Relaxed point defects in KAgLa2Te4 (P2/m)

Each is one defect in a periodic cell, named by the atoms that it adds and removes. Nearby atoms may have rearranged, and its site needn't be the most stable one. Unless it was free, the lattice is the bulk crystal's, which may come from another functional.

Te in place of one La atom (Ag8K8La15Te33, charge -3), relaxed in r2SCAN+rVV10:
64
Lattice="8.0443 -9.3041 -0.0601 8.0443 9.3041 -0.0601 -2.7944 0 15.3464" pbc="T T T"
Ag 9.291 -4.602 0.993
Te 2.946 -2.676 0.98
Ag 9.168 0.025 1.048
Ag 9.143 4.611 1.024
Ag 1.295 0.012 1.124
Te 10.683 -2.275 1.706
Te 14.633 -0.001 1.692
Te 2.627 2.433 1.713
Te 10.649 2.354 1.717
Te 6.592 -4.67 1.811
Te 6.49 -0.021 1.837
Te 6.509 4.683 1.774
Te 2.785 -1.126 3.363
La 8.083 -7.013 3.529
La 7.945 -2.296 3.539
La 11.955 0.063 3.507
La 7.882 2.303 3.517
La 8.014 7.014 3.546
La 3.886 -4.356 3.569
La 3.898 4.588 3.616
Te 5.258 -6.899 5.27
Te 9.297 4.645 5.334
Te 5.273 7.031 5.337
Te 9.336 -4.661 5.366
Te 9.338 0.03 5.359
Te 5.358 2.445 5.398
Te 5.544 -2.497 5.543
Te 0.992 0.088 5.708
K 2.696 -2.277 7.512
K 10.67 -2.317 7.536
K 6.62 0.044 7.519
K 10.685 2.37 7.524
K 6.729 -4.79 7.632
K 14.487 0.057 7.587
K 2.704 2.325 7.582
K 6.671 4.739 7.57
Te 8.026 -6.985 9.91
Te 4 -4.642 9.882
Te 8.037 -2.307 9.866
Te 3.993 0.004 9.882
Te 11.986 0.027 9.869
Te 8.015 2.342 9.864
Te 3.994 4.68 9.891
Te 8.014 7.007 9.878
La 9.392 -4.64 11.647
La 9.392 4.67 11.622
La 5.33 -6.949 11.737
La 5.358 -2.306 11.691
La 1.353 0.007 11.715
La 9.358 0.023 11.67
La 5.318 2.318 11.695
La 5.331 6.999 11.72
Te 6.741 -4.624 13.43
Te 6.718 4.632 13.394
Te 2.692 -2.315 13.463
Te 10.689 -2.311 13.463
Te -1.31 0.023 13.504
Te 6.727 0.021 13.455
Te 2.645 2.332 13.516
Te 10.683 2.359 13.469
Ag 12.098 0.027 14.246
Ag 4.046 4.657 14.332
Ag 4.065 -4.623 14.371
Ag 4.053 0.016 14.42

Te in place of one La atom (Ag8K8La15Te33, charge -2, atomic moments summing to 0.6 μB), loosely relaxed in r2SCAN+rVV10:
64
Lattice="8.0443 -9.3041 -0.0601 8.0443 9.3041 -0.0601 -2.7944 0 15.3464" pbc="T T T"
Ag 9.28 -4.662 0.975
Ag 9.18 0.003 1.006
Ag 9.192 4.595 1.013
Te 2.838 -2.532 1.101
Ag 1.376 -0.047 1.152
Te 10.69 -2.307 1.686
Te 14.693 -0.014 1.695
Te 10.663 2.332 1.707
Te 6.554 -4.629 1.773
Te 6.507 0.004 1.821
Te 2.625 2.382 1.778
Te 6.544 4.695 1.792
La 8.035 -6.955 3.485
La 7.962 -2.272 3.472
La 11.978 0.029 3.479
La 7.877 2.294 3.523
La 8.056 7.005 3.544
La 3.873 -4.498 3.564
Te 2.998 -1.146 3.565
La 3.911 4.583 3.619
Te 5.256 -6.92 5.283
Te 9.353 0.009 5.335
Te 9.307 4.632 5.345
Te 5.303 7.028 5.319
Te 9.297 -4.62 5.352
Te 5.353 2.447 5.405
Te 5.445 -2.457 5.47
Te 1.026 0.105 5.629
K 10.678 -2.316 7.542
K 6.622 0.052 7.519
K 10.672 2.345 7.541
K 6.686 -4.744 7.628
K 2.643 -2.284 7.572
K 14.524 0.038 7.584
K 2.687 2.352 7.583
K 6.666 4.733 7.586
Te 8.026 -6.981 9.883
Te 3.982 -4.633 9.883
Te 8.019 -2.304 9.854
Te 3.983 0.016 9.886
Te 11.993 0.024 9.859
Te 8.009 2.346 9.867
Te 3.993 4.682 9.898
Te 8.006 7.019 9.883
La 9.381 -4.637 11.642
La 9.377 4.671 11.629
La 5.329 -6.945 11.727
La 5.353 -2.301 11.693
La 1.338 0.021 11.716
La 9.353 0.021 11.656
La 5.321 2.329 11.706
La 5.328 7.004 11.734
Te 6.735 -4.619 13.434
Te 6.729 0.02 13.448
Te 6.717 4.644 13.425
Te 2.676 -2.307 13.462
Te 10.674 -2.312 13.467
Te -1.325 0.046 13.512
Te 2.64 2.336 13.522
Te 10.671 2.355 13.469
Ag 12.073 0.022 14.233
Ag 4.057 -4.627 14.323
Ag 4.036 4.659 14.335
Ag 4.054 0.015 14.395

K in place of one Te atom (Ag8K9La16Te31, charge +1), loosely relaxed in r2SCAN+rVV10:
64
Lattice="8.0443 -9.3041 -0.0601 8.0443 9.3041 -0.0601 -2.7944 0 15.3464" pbc="T T T"
K 3.261 1.952 0.356
Ag 0.827 -0.736 0.652
Ag 9.17 0.031 0.944
Ag 9.203 4.718 0.938
Ag 9.493 -4.99 1.564
Te 10.624 -2.269 1.654
Te 10.586 2.364 1.663
Te 6.542 -4.613 1.784
Te 2.688 -2.306 1.805
Te 6.447 0.025 1.801
Te 14.626 0.089 1.752
Te 6.487 4.693 1.792
La 8.011 -2.345 3.492
La 11.919 0.021 3.488
La 7.937 2.358 3.506
La 7.961 7.009 3.544
La 7.953 -6.879 3.588
La 3.915 -4.727 3.581
La 3.855 4.77 3.665
La 4.014 -0.178 3.827
Te 9.281 0.03 5.319
Te 5.211 2.348 5.313
Te 9.276 4.672 5.335
Te 5.281 -6.966 5.365
Te 5.334 -2.432 5.438
Te 1.282 0.052 5.38
Te 5.275 7.062 5.374
Te 9.292 -4.595 5.457
K 6.655 -9.266 7.645
K 10.649 -2.255 7.624
K 6.669 0.019 7.63
K 10.672 2.353 7.583
K 6.62 4.664 7.61
K 6.662 -4.687 7.707
K 2.606 -2.333 7.67
K 2.615 2.334 7.689
Te 12.033 0.047 9.845
Te 7.999 -6.979 9.924
Te 3.988 -4.606 9.923
Te 7.98 -2.303 9.912
Te 4.036 -0.028 9.898
Te 8.041 2.357 9.85
Te 3.951 4.672 9.891
Te 7.985 6.982 9.865
La 1.38 -0.027 11.637
La 5.301 -6.913 11.747
La 9.333 -4.618 11.661
La 9.383 0.028 11.651
La 5.397 2.35 11.651
La 9.378 4.685 11.658
La 5.287 6.981 11.688
La 5.358 -2.343 11.821
Te 2.759 2.34 13.396
Te 10.655 -2.31 13.484
Te -1.313 0.016 13.456
Te 6.745 0.048 13.469
Te 10.64 2.369 13.494
Te 6.728 4.692 13.452
Te 6.75 -4.696 13.624
Te 2.611 -2.298 13.565
Ag 11.975 0.047 14.206
Ag 4.026 -4.626 14.32
Ag 4.064 -0.007 14.317
Ag 4.054 4.705 14.313

K in place of one Te atom (Ag8K9La16Te31, charge +3), loosely relaxed in r2SCAN+rVV10:
64
Lattice="8.0443 -9.3041 -0.0601 8.0443 9.3041 -0.0601 -2.7944 0 15.3464" pbc="T T T"
K 3.022 2.319 0.296
Ag 8.844 -3.773 0.523
Ag 0.798 -0.88 0.582
Ag 9.214 -0.047 0.915
Ag 9.216 4.705 0.915
Te 10.605 2.33 1.635
Te 10.768 -2.322 1.728
Te 6.622 -4.725 1.812
Te 2.73 -2.325 1.784
Te 6.505 -0.05 1.794
Te 14.665 0.074 1.752
Te 6.506 4.709 1.793
La 8.033 -2.359 3.548
La 11.918 0.072 3.492
La 7.945 2.327 3.479
La 8.041 7.011 3.546
La 3.874 -4.718 3.554
La 7.76 -6.977 3.755
La 4.113 -0.269 3.84
La 4.107 4.915 3.832
Te 9.397 -4.702 5.293
Te 9.303 0.012 5.317
Te 5.227 2.327 5.278
Te 9.3 4.64 5.319
Te 5.211 -6.978 5.447
Te 1.356 0.051 5.355
Te 5.382 -2.503 5.456
Te 5.383 7.154 5.454
K 10.658 -2.313 7.608
K 6.688 0.012 7.642
K 10.625 2.327 7.628
K 6.686 4.637 7.643
K 6.733 -4.708 7.722
K 2.616 -2.339 7.668
K 2.662 2.324 7.695
K -1.31 0.054 7.783
Te 12.035 -0.016 9.818
Te 8.047 -6.98 9.934
Te 3.992 -4.637 9.88
Te 8.019 -2.325 9.878
Te 4.033 -0.006 9.877
Te 8.039 2.325 9.878
Te 4.028 4.652 9.875
Te 8.02 6.974 9.877
La 9.439 -4.623 11.599
La 9.391 -0.011 11.639
La 9.392 4.661 11.64
La 5.277 -6.98 11.653
La 5.339 -2.325 11.712
La 1.398 -0.034 11.658
La 5.415 2.324 11.692
La 5.337 6.971 11.707
Te 6.756 -4.713 13.423
Te 10.673 -2.338 13.493
Te 6.765 -0.025 13.468
Te -1.288 0.051 13.479
Te 2.752 2.324 13.471
Te 10.64 2.324 13.478
Te 6.764 4.673 13.467
Te 2.63 -2.318 13.555
Ag 3.95 -4.68 14.231
Ag 11.993 0.024 14.17
Ag 4.088 -0.04 14.296
Ag 4.086 4.689 14.292

K in place of one Te atom (Ag8K9La16Te31, charge -1), loosely relaxed in r2SCAN+rVV10:
64
Lattice="8.0443 -9.3041 -0.0601 8.0443 9.3041 -0.0601 -2.7944 0 15.3464" pbc="T T T"
K 3.47 2.33 0.383
Ag 9.132 0.037 0.9
Ag 9.13 4.617 0.901
Ag 9.424 -4.863 1.604
Te 10.661 -2.186 1.626
Te 6.474 -4.651 1.726
Te 2.605 -2.459 1.694
Te 6.421 0.001 1.747
Te 14.524 -0.006 1.668
Ag 1.379 0.219 1.652
Te 10.564 2.328 1.671
Te 6.418 4.646 1.749
La 8.075 -6.975 3.444
La 7.987 -2.405 3.437
La 7.979 7.047 3.444
La 11.953 0.051 3.495
La 7.899 2.325 3.474
La 3.909 -4.701 3.553
La 3.793 -0.151 3.641
La 3.79 4.803 3.642
Te 5.145 2.326 5.232
Te 5.334 -6.978 5.331
Te 5.29 -2.396 5.349
Te 9.231 0 5.281
Te 9.231 4.643 5.288
Te 5.285 7.047 5.354
Te 9.274 -4.617 5.455
Te 1.228 -0.037 5.51
K 6.613 0.003 7.54
K 10.706 2.322 7.492
K 6.612 4.646 7.541
K 6.641 -9.277 7.614
K 6.64 -4.679 7.614
K 2.616 -2.398 7.618
K 10.659 -2.256 7.56
K 2.615 2.324 7.648
Te 12.073 0.021 9.846
Te 8.09 2.325 9.785
Te 8.021 -6.98 9.889
Te 4.027 -4.675 9.905
Te 8.007 -2.3 9.857
Te 4.003 -0.052 9.869
Te 4.004 4.703 9.871
Te 8.006 6.95 9.857
La 9.373 -4.611 11.6
La 9.42 0.011 11.627
La 5.431 2.325 11.56
La 9.42 4.638 11.627
La 1.329 -0.045 11.66
La 5.378 -6.979 11.784
La 5.367 -2.358 11.753
La 5.367 7.009 11.757
Te 2.81 2.324 13.294
Te 10.686 -2.322 13.445
Te 6.76 0.032 13.405
Te 6.759 4.619 13.406
Te 2.644 -2.333 13.504
Te 10.69 2.325 13.461
Te 6.792 -4.663 13.565
Te -1.25 0.012 13.627
Ag 12.115 -0.005 14.247
Ag 4.072 -4.65 14.307
Ag 4.082 -0.032 14.29
Ag 4.079 4.681 14.29

K in place of one Te atom (Ag8K9La16Te31, charge -3), relaxed in r2SCAN+rVV10:
64
Lattice="8.0443 -9.3041 -0.0601 8.0443 9.3041 -0.0601 -2.7944 0 15.3464" pbc="T T T"
K 5.159 -0.251 0.626
Ag 9.307 4.657 0.929
Ag 1.175 -0.001 0.962
Ag 8.529 -0.032 1.325
Ag 9.315 -4.66 1.364
Te 10.807 -2.136 1.569
Te 6.349 -4.486 1.696
Te 14.629 0.065 1.723
Te 10.673 2.329 1.712
Te 2.886 2.071 1.783
Te 6.596 4.582 1.797
Te 2.577 -2.28 1.901
La 8.038 -6.782 3.389
La 8.152 -2.441 3.41
La 3.748 4.678 3.442
La 11.948 0.002 3.529
La 8.029 2.245 3.502
La 7.885 6.956 3.525
La 3.934 -4.687 3.643
La 3.656 0.003 4.015
Te 5.365 -6.961 5.345
Te 5.418 -2.307 5.302
Te 5.324 2.349 5.319
Te 9.263 4.623 5.34
Te 5.247 6.936 5.342
Te 9.345 -0.04 5.373
Te 9.345 -4.649 5.453
Te 1.018 0.046 5.505
K 6.672 -4.657 7.623
K 2.632 -2.399 7.609
K 10.695 -2.335 7.639
K 6.735 -0.018 7.578
K 14.573 -0.012 7.613
K 10.713 2.313 7.58
K 6.636 4.641 7.623
K 2.631 2.354 7.666
Te 4.054 -0.047 9.649
Te 8.019 2.281 9.845
Te 8.024 -7.003 9.887
Te 4.052 -4.674 9.897
Te 8.028 -2.362 9.887
Te 12.044 -0.005 9.887
Te 4.006 4.619 9.928
Te 8.025 6.967 9.851
La 1.539 -0.026 11.621
La 9.411 4.613 11.572
La 9.383 -4.7 11.688
La 5.356 -2.266 11.743
La 9.329 -0.032 11.674
La 5.335 2.187 11.707
La 5.358 6.941 11.721
La 5.374 -6.973 11.764
Ag 4.113 -0.03 13.364
Te 6.773 4.597 13.436
Te 2.567 -2.511 13.517
Te 10.733 -2.338 13.479
Te -1.209 -0.047 13.489
Te 10.71 2.278 13.456
Te 6.766 -4.665 13.581
Te 6.91 -0.001 13.645
Te 2.587 2.405 13.627
Ag 12.162 -0.027 14.233
Ag 4.094 -4.753 14.308
Ag 4.108 4.671 14.318

K in place of one Te atom (Ag8K9La16Te31, charge +2, atomic moments summing to 0.3 μB), loosely relaxed in r2SCAN+rVV10:
64
Lattice="8.0443 -9.3041 -0.0601 8.0443 9.3041 -0.0601 -2.7944 0 15.3464" pbc="T T T"
K 3.182 2.025 0.382
Ag 0.788 -0.865 0.607
Ag 9.162 0.031 0.941
Ag 9.2 4.726 0.933
Ag 9.175 -4.51 1.005
Te 10.658 -2.264 1.683
Te 10.587 2.361 1.677
Te 6.525 -4.635 1.816
Te 2.703 -2.314 1.826
Te 6.446 0.014 1.809
Te 14.643 0.082 1.753
Te 6.486 4.705 1.795
La 7.992 -2.318 3.53
La 11.925 0.051 3.503
La 7.92 2.357 3.513
La 7.922 -6.9 3.608
La 3.873 -4.712 3.617
La 7.976 7.011 3.563
La 3.909 4.811 3.69
La 4.022 -0.185 3.858
Te 9.289 0.034 5.325
Te 5.207 2.357 5.314
Te 5.289 -6.977 5.378
Te 9.309 -4.617 5.385
Te 1.284 0.051 5.393
Te 9.274 4.661 5.355
Te 5.284 7.068 5.392
Te 5.34 -2.443 5.467
K 10.645 -2.279 7.63
K 6.676 0.028 7.648
K 10.668 2.346 7.614
K 6.633 4.654 7.635
K 6.691 -4.701 7.725
K 2.605 -2.329 7.683
K -1.37 0.03 7.734
K 2.622 2.33 7.698
Te 12.034 0.015 9.84
Te 8.014 -6.989 9.942
Te 4.002 -4.62 9.923
Te 7.991 -2.319 9.921
Te 4.038 -0.023 9.905
Te 8.045 2.345 9.869
Te 3.986 4.656 9.891
Te 8 6.97 9.877
La 9.394 -4.628 11.638
La 5.286 -6.959 11.717
La 1.387 -0.043 11.657
La 9.391 0.016 11.66
La 5.408 2.338 11.679
La 9.389 4.667 11.661
La 5.306 6.972 11.703
La 5.348 -2.332 11.796
Te 2.753 2.328 13.438
Te 10.66 -2.326 13.495
Te -1.306 0.017 13.472
Te 6.757 0.023 13.483
Te 10.653 2.359 13.505
Te 6.744 4.684 13.468
Te 6.775 -4.73 13.568
Te 2.627 -2.316 13.578
Ag 11.978 0.036 14.197
Ag 4.037 -4.638 14.322
Ag 4.073 -0.023 14.317
Ag 4.066 4.694 14.31

K in place of one Te atom (Ag8K9La16Te31, charge -2, atomic moments summing to 0.4 μB), relaxed in r2SCAN+rVV10:
64
Lattice="8.0443 -9.3041 -0.0601 8.0443 9.3041 -0.0601 -2.7944 0 15.3464" pbc="T T T"
K 5.103 -0.019 0.609
Ag 9.323 -4.727 0.927
Ag 9.317 4.689 0.925
Ag 1.177 -0.027 0.973
Ag 8.661 -0.019 1.248
Te 10.753 -2.421 1.663
Te 14.612 -0.024 1.725
Te 10.748 2.381 1.664
Te 6.611 -4.603 1.791
Te 6.607 4.558 1.795
Te 2.648 -2.266 1.878
Te 2.645 2.223 1.877
La 8.01 -2.199 3.444
La 11.875 -0.02 3.429
La 8.006 2.153 3.447
La 7.927 -6.968 3.53
La 7.929 6.92 3.533
La 3.91 -4.695 3.611
La 3.905 4.654 3.612
La 3.782 -0.019 4.025
Te 9.283 -4.621 5.305
Te 9.287 4.573 5.303
Te 5.272 -7.022 5.355
Te 5.356 -2.374 5.388
Te 9.377 -0.021 5.419
Te 5.352 2.337 5.392
Te 5.272 6.981 5.355
Te 1.083 -0.02 5.521
K 6.674 -4.68 7.639
K 10.689 -2.365 7.629
K 6.749 -0.015 7.619
K 14.593 -0.013 7.633
K 10.685 2.328 7.633
K 6.675 4.65 7.636
K 2.614 -2.433 7.652
K 2.61 2.389 7.652
Te 4.037 -0.019 9.648
Te 8.029 -6.996 9.872
Te 4.038 -4.668 9.912
Te 8.026 -2.331 9.877
Te 12.028 -0.014 9.876
Te 8.024 2.296 9.88
Te 4.036 4.636 9.906
Te 8.026 6.964 9.872
La 9.413 -4.666 11.624
La 1.511 -0.016 11.612
La 9.412 4.632 11.621
La 5.362 -6.993 11.732
La 5.335 -2.247 11.712
La 9.333 -0.018 11.705
La 5.337 2.216 11.708
La 5.358 6.96 11.729
Ag 4.089 -0.013 13.348
Te 6.763 -4.645 13.445
Te 6.763 4.613 13.444
Te 10.724 -2.328 13.497
Te -1.21 -0.019 13.508
Te 10.727 2.293 13.492
Te 2.56 -2.481 13.594
Te 2.564 2.449 13.598
Te 6.886 -0.015 13.658
Ag 12.166 -0.017 14.218
Ag 4.099 -4.718 14.301
Ag 4.102 4.693 14.304

K in place of one La atom (Ag8K9La15Te32, charge -2), relaxed in r2SCAN+rVV10:
64
Lattice="8.0443 -9.3041 -0.0601 8.0443 9.3041 -0.0601 -2.7944 0 15.3464" pbc="T T T"
Ag 9.239 -4.644 0.952
Ag 1.194 -0.006 1.012
Ag 9.316 -0.003 0.973
Ag 9.241 4.634 0.952
Te 2.558 -2.371 1.722
Te 10.694 -2.348 1.694
Te 14.576 -0.006 1.703
Te 10.695 2.34 1.699
Te 2.557 2.362 1.719
Te 6.544 -4.657 1.768
Te 6.65 -0.004 1.754
Te 6.546 4.65 1.772
La 8.002 -7.014 3.511
La 7.946 -2.327 3.501
La 11.939 -0.005 3.511
La 7.945 2.317 3.503
La 8.004 7.007 3.515
La 3.914 -4.58 3.581
La 3.912 4.573 3.58
K 3.928 -0.004 3.707
Te 5.248 -6.987 5.332
Te 9.317 -4.675 5.335
Te 9.309 -0.005 5.344
Te 9.319 4.666 5.334
Te 5.248 6.981 5.332
Te 5.414 -2.495 5.446
Te 5.412 2.488 5.446
Te 1.065 -0.003 5.491
K 10.652 -2.348 7.54
K 6.623 -0.002 7.541
K 14.589 -0.003 7.544
K 10.653 2.339 7.541
K 6.687 -4.752 7.612
K 2.648 -2.298 7.56
K 2.648 2.29 7.56
K 6.688 4.743 7.612
Te 12 -0.004 9.831
Te 8.015 -7.005 9.881
Te 3.976 -4.657 9.88
Te 8.006 -2.332 9.862
Te 3.982 -0.005 9.875
Te 8.006 2.325 9.864
Te 3.978 4.65 9.879
Te 8.015 6.997 9.882
La 9.372 -4.658 11.633
La 9.359 -0.005 11.636
La 9.372 4.652 11.634
La 5.322 -6.978 11.712
La 5.323 -2.328 11.699
La 1.342 -0.003 11.712
La 5.319 2.318 11.699
La 5.322 6.971 11.714
Te 6.723 -4.644 13.422
Te 6.728 -0.005 13.43
Te 6.723 4.634 13.422
Te 2.634 -2.332 13.51
Te 10.674 -2.329 13.452
Te -1.319 -0.003 13.492
Te 2.635 2.327 13.512
Te 10.673 2.323 13.451
Ag 4.04 -4.653 14.316
Ag 4.041 -0.005 14.315
Ag 12.086 -0.002 14.252
Ag 4.041 4.648 14.32

Ag in place of one Te atom (Ag9K8La16Te31, charge +1), relaxed in r2SCAN+rVV10:
64
Lattice="8.0443 -9.3041 -0.0601 8.0443 9.3041 -0.0601 -2.7944 0 15.3464" pbc="T T T"
Ag 9.292 -4.616 0.92
Ag 1.182 0.006 0.941
Ag 9.259 4.602 0.902
Ag 6.438 -1.664 1.09
Ag 8.756 -0.108 1.14
Te 2.611 -2.333 1.679
Te 10.641 -2.291 1.728
Te 14.584 0.029 1.691
Te 10.562 2.225 1.655
Te 2.609 2.322 1.714
Te 6.577 -4.511 1.762
Te 6.564 4.595 1.753
La 7.931 6.978 3.448
La 7.96 -6.969 3.472
La 3.882 -4.676 3.518
La 3.864 -0.024 3.5
La 11.955 0.003 3.526
La 7.992 2.341 3.515
La 3.928 4.648 3.55
La 8.083 -2.373 3.705
Te 5.302 2.243 5.245
Te 5.293 -6.943 5.308
Te 5.266 -2.307 5.273
Te 1.284 -0.005 5.311
Te 9.285 4.641 5.279
Te 5.297 6.966 5.328
Te 9.352 -4.727 5.37
Te 9.303 0.049 5.37
K 6.646 -9.295 7.604
K 6.628 -4.633 7.63
K 2.622 -2.316 7.638
K 10.684 -2.325 7.617
K 6.63 0.002 7.641
K 10.684 2.374 7.614
K 6.636 4.637 7.608
K 2.658 2.277 7.661
Te 12.007 0.025 9.83
Te 8.005 -6.962 9.868
Te 3.98 -4.595 9.916
Te 8 -2.314 9.895
Te 3.985 -0.003 9.916
Te 7.999 2.349 9.896
Te 3.989 4.636 9.889
Te 8.014 6.992 9.878
La 9.39 -4.643 11.64
La 5.309 -6.956 11.702
La 1.329 0.034 11.703
La 9.355 0.02 11.674
La 9.374 4.67 11.656
La 5.304 6.993 11.693
La 5.348 -2.283 11.76
La 5.325 2.319 11.754
Te 6.727 4.684 13.44
Te 6.742 -4.648 13.453
Te 10.667 -2.313 13.482
Te -1.323 0.015 13.483
Te 6.726 0.025 13.547
Te 10.669 2.353 13.493
Te 2.633 -2.262 13.609
Te 2.602 2.346 13.582
Ag 4.054 -4.64 14.247
Ag 12.075 0.015 14.199
Ag 4.036 4.674 14.259
Ag 4.051 0.145 14.424

Ag in place of one Te atom (Ag9K8La16Te31, charge +3), relaxed in r2SCAN+rVV10:
64
Lattice="8.0443 -9.3041 -0.0601 8.0443 9.3041 -0.0601 -2.7944 0 15.3464" pbc="T T T"
Ag 4.531 -3.47 0.396
Ag 10.375 0.064 0.58
Ag 9.33 -4.629 0.908
Ag 9.31 4.673 0.91
Ag 1.145 0.086 0.965
Te 14.567 0.028 1.73
Te 6.63 -4.614 1.82
Te 10.691 -2.335 1.779
Te 2.56 -2.232 1.831
Te 2.629 2.329 1.775
Te 10.741 2.439 1.799
Te 6.624 4.612 1.782
La 7.958 -7.001 3.534
La 7.889 7.012 3.53
La 11.99 0.036 3.624
La 3.986 4.638 3.587
La 3.972 -4.579 3.699
La 8.129 -2.464 3.677
La 3.734 0.084 3.71
La 8.122 2.551 3.661
Te 5.363 -2.175 5.274
Te 9.243 0.037 5.287
Te 5.37 2.29 5.292
Te 5.319 -6.927 5.398
Te 9.366 -4.69 5.368
Te 1.219 0.012 5.45
Te 9.342 4.759 5.41
Te 5.291 6.975 5.382
K 6.65 -4.588 7.64
K 10.681 -2.288 7.625
K 10.661 2.328 7.625
K 6.612 -9.272 7.68
K 2.662 -2.256 7.72
K 6.643 0.027 7.673
K 2.653 2.343 7.713
K 6.628 4.671 7.666
Te 7.969 -6.896 9.887
Te 3.975 -4.64 9.879
Te 8.027 -2.3 9.881
Te 3.979 0.041 9.948
Te 12.012 0.027 9.858
Te 7.979 2.33 9.885
Te 3.968 4.703 9.918
Te 7.985 7.016 9.895
La 5.36 -2.351 11.636
La 9.392 0.018 11.646
La 1.257 0.101 11.647
La 9.354 4.648 11.568
La 5.29 -6.957 11.725
La 9.386 -4.61 11.671
La 5.307 2.418 11.708
La 5.308 7.024 11.739
Te 6.677 0.012 13.409
Te 6.713 -4.623 13.469
Te 2.62 -2.274 13.451
Te 10.658 -2.291 13.533
Te -1.321 0.043 13.533
Te 10.616 2.359 13.514
Te 6.764 4.699 13.473
Te 2.586 2.376 13.638
Ag 3.992 0.063 13.853
Ag 4.026 -4.661 14.241
Ag 12.061 0.05 14.224
Ag 4.057 4.697 14.269

Ag in place of one Te atom (Ag9K8La16Te31, charge -1), relaxed in r2SCAN+rVV10:
64
Lattice="8.0443 -9.3041 -0.0601 8.0443 9.3041 -0.0601 -2.7944 0 15.3464" pbc="T T T"
Ag 9.255 0.064 0.92
Ag 9.252 4.587 0.922
Ag 9.433 -4.64 1.192
Ag 1.376 -0.008 1.235
Te 10.746 -2.18 1.646
Ag 2.647 2.324 1.571
Te 6.578 -4.594 1.728
Te 2.681 -2.463 1.713
Te 14.624 -0.056 1.672
Te 10.709 2.327 1.702
Te 6.574 0.014 1.753
Te 6.571 4.639 1.757
La 8.145 -6.972 3.301
La 8.043 -2.337 3.462
La 3.895 -0.07 3.507
La 12.036 0.026 3.534
La 7.993 2.326 3.494
La 3.89 4.724 3.509
La 8.036 6.987 3.471
La 3.995 -4.672 3.586
Te 5.235 2.327 5.237
Te 5.442 -6.975 5.298
Te 9.341 -4.656 5.33
Te 5.337 -2.327 5.324
Te 9.324 0.009 5.327
Te 9.328 4.639 5.328
Te 5.331 6.98 5.329
Te 1.299 0.007 5.384
K 10.738 2.324 7.534
K 6.675 -4.652 7.578
K 2.638 -2.33 7.612
K 10.682 -2.323 7.554
K -1.368 0 7.638
K 6.63 0.017 7.565
K 2.629 2.325 7.617
K 6.63 4.632 7.566
Te 12.04 0.009 9.83
Te 7.993 2.322 9.845
Te 7.989 -6.979 9.879
Te 3.997 -4.663 9.892
Te 7.983 -2.323 9.868
Te 3.965 -0.022 9.897
Te 3.963 4.669 9.898
Te 7.983 6.969 9.866
La 9.375 0.003 11.62
La 9.373 4.643 11.619
La 9.34 -4.648 11.653
La 5.321 -2.352 11.746
La 1.296 -0.009 11.71
La 5.29 2.324 11.692
La 5.321 7 11.741
La 5.328 -6.982 11.762
Te 6.718 0.015 13.424
Te 6.716 4.632 13.425
Te 6.734 -4.673 13.538
Te 2.606 -2.333 13.514
Te 10.654 -2.323 13.454
Te 2.596 2.324 13.547
Te 10.646 2.324 13.461
Te -1.309 0.013 13.594
Ag 12.066 0.001 14.222
Ag 4.021 -4.654 14.28
Ag 4.019 -0.007 14.273
Ag 4.018 4.654 14.279

Ag in place of one Te atom (Ag9K8La16Te31, charge -3), loosely relaxed in r2SCAN+rVV10:
64
Lattice="8.0443 -9.3041 -0.0601 8.0443 9.3041 -0.0601 -2.7944 0 15.3464" pbc="T T T"
Ag 9.252 0.065 0.931
Ag 9.256 4.588 0.931
Ag 9.416 -4.695 1.178
Ag 1.371 0.047 1.226
Te 10.722 -2.193 1.642
Te 6.536 -4.601 1.72
Te 2.672 -2.454 1.708
Te 14.588 -0.053 1.662
Te 10.71 2.325 1.711
Te 6.57 0.003 1.75
Ag 2.736 2.326 1.776
Te 6.572 4.651 1.751
La 8.19 -6.973 3.282
La 8.051 -2.366 3.451
La 3.874 -0.01 3.518
La 12.04 0.003 3.529
La 7.986 2.326 3.496
La 3.874 4.666 3.514
La 8.05 7.016 3.455
La 3.992 -4.656 3.587
Te 5.426 -6.977 5.304
Te 5.352 -2.321 5.339
Te 9.323 -0.003 5.325
Te 5.311 2.326 5.313
Te 9.324 4.651 5.326
Te 5.351 6.971 5.342
Te 9.335 -4.65 5.351
Te 1.288 0.001 5.41
K 10.682 -2.326 7.547
K 10.725 2.324 7.524
K 6.672 -4.659 7.578
K 2.638 -2.328 7.605
K -1.373 0.006 7.638
K 6.639 0.003 7.57
K 2.641 2.326 7.607
K 6.639 4.647 7.57
Te 12.028 0.002 9.805
Te 7.984 2.325 9.825
Te 7.983 -6.982 9.869
Te 3.983 -4.656 9.866
Te 7.979 -2.329 9.863
Te 3.951 -0.026 9.886
Te 3.953 4.677 9.887
Te 7.98 6.979 9.862
La 9.365 0.004 11.59
La 9.366 4.645 11.59
La 5.314 -6.98 11.738
La 9.325 -4.659 11.654
La 5.321 -2.362 11.749
La 1.283 -0.001 11.715
La 5.286 2.323 11.684
La 5.323 7.011 11.747
Te 10.66 -2.317 13.447
Te 6.732 0.017 13.422
Te 6.731 4.629 13.421
Te 6.727 -4.699 13.535
Te 2.615 -2.34 13.509
Te 10.637 2.322 13.456
Te -1.315 0.044 13.592
Te 2.626 2.325 13.55
Ag 12.062 0.003 14.205
Ag 4.016 -4.66 14.262
Ag 4.035 -0.019 14.261
Ag 4.035 4.67 14.264
